Relaxed structures: GaSb/In0.3125Al0.6875As0.5625Sb0.4375 on GaSb(001)

Each layer is strained to the substrate's lattice, and an alloy is one quasirandom cell.

A superlattice of the two layers (Al18As12Ga24In6Sb36), relaxed in r2SCAN:
96
Lattice="8.6394 0 0 0 8.6394 0 0 0 35.9984" pbc="T T T"
Ga 4.257 0.069 0.731
Ga 4.259 4.242 0.731
Ga 0.047 4.325 0.804
Ga 0.05 8.63 0.799
Sb 6.459 0.016 2.234
Sb 6.458 4.299 2.237
Sb 2.172 4.318 2.347
Sb 2.171 8.638 2.348
Ga 6.476 2.157 3.796
Ga 6.451 6.478 3.76
Ga 2.157 2.158 3.857
Ga 2.181 6.478 3.855
Sb 8.622 2.158 5.348
Sb 8.615 6.478 5.315
Sb 4.331 2.158 5.352
Sb 4.339 6.479 5.359
Ga 4.326 0.002 6.879
Ga 4.326 4.317 6.877
Ga 8.631 4.326 6.862
Ga 8.631 8.631 6.863
Sb 2.156 4.323 8.394
Sb 6.482 4.321 8.399
Sb 2.156 8.637 8.395
Sb 6.482 8.639 8.401
Ga 2.158 2.161 9.928
Ga 6.481 2.161 9.918
Ga 2.16 6.48 9.931
Ga 6.48 6.48 9.921
Sb 8.629 2.162 11.448
Sb 4.33 2.163 11.453
Sb 4.33 6.48 11.453
Sb 8.631 6.481 11.45
Ga 4.338 0 12.981
Ga 8.624 0.004 12.973
Ga 4.337 4.324 12.985
Ga 8.626 4.32 12.974
Sb 2.157 0.008 14.462
Sb 6.487 0.001 14.543
Sb 2.155 4.322 14.469
Sb 6.49 4.329 14.544
Ga 2.161 2.162 15.979
Ga 2.146 6.489 15.968
Ga 6.489 2.166 16.079
Ga 6.498 6.485 16.098
Sb 4.276 2.167 17.548
Sb 4.258 6.484 17.533
Sb 0.057 2.159 17.568
Sb 0.07 6.493 17.594
Al 0.145 0.022 19.148
Al 4.194 0 19.078
Al 0.159 4.311 19.121
Al 4.181 4.332 19.084
Sb 6.474 4.376 20.444
Sb 6.455 8.604 20.488
As 2.207 0.031 20.578
As 2.188 4.307 20.588
Al 2.191 6.499 21.886
Al 2.255 2.161 21.983
Al 6.46 6.47 22.022
In 6.364 2.193 22.16
Sb 0.033 6.509 23.437
Sb 4.291 6.408 23.519
Sb 0.124 2.136 23.565
As 4.153 2.237 23.595
In 4.302 0.074 25.132
Al 4.204 4.229 25.059
In 0.097 4.365 25.187
In 8.628 8.598 25.28
As 2.303 4.397 26.611
Sb 6.351 4.284 26.668
As 2.199 8.554 26.696
As 6.421 0.031 26.777
Al 2.298 6.463 27.981
In 2.193 2.171 28.073
Al 6.335 6.56 28.107
Al 6.456 2.078 28.209
Sb 0.055 6.468 29.436
As 8.6 2.15 29.534
As 4.254 6.491 29.49
As 4.373 2.141 29.587
Al 4.23 4.331 30.823
Al 4.206 8.619 30.847
Al 0.139 0.084 30.904
Al 0.116 4.216 30.905
Sb 6.472 8.576 32.248
As 2.197 0.033 32.323
As 2.203 4.276 32.294
Sb 6.465 4.374 32.261
Al 2.169 6.47 33.598
Al 2.271 2.161 33.723
Al 6.488 6.48 33.821
In 6.346 2.152 33.912
Sb 4.265 6.477 35.246
Sb 0.119 2.16 35.308
As 4.157 2.154 35.35
Sb 0.066 6.474 35.255
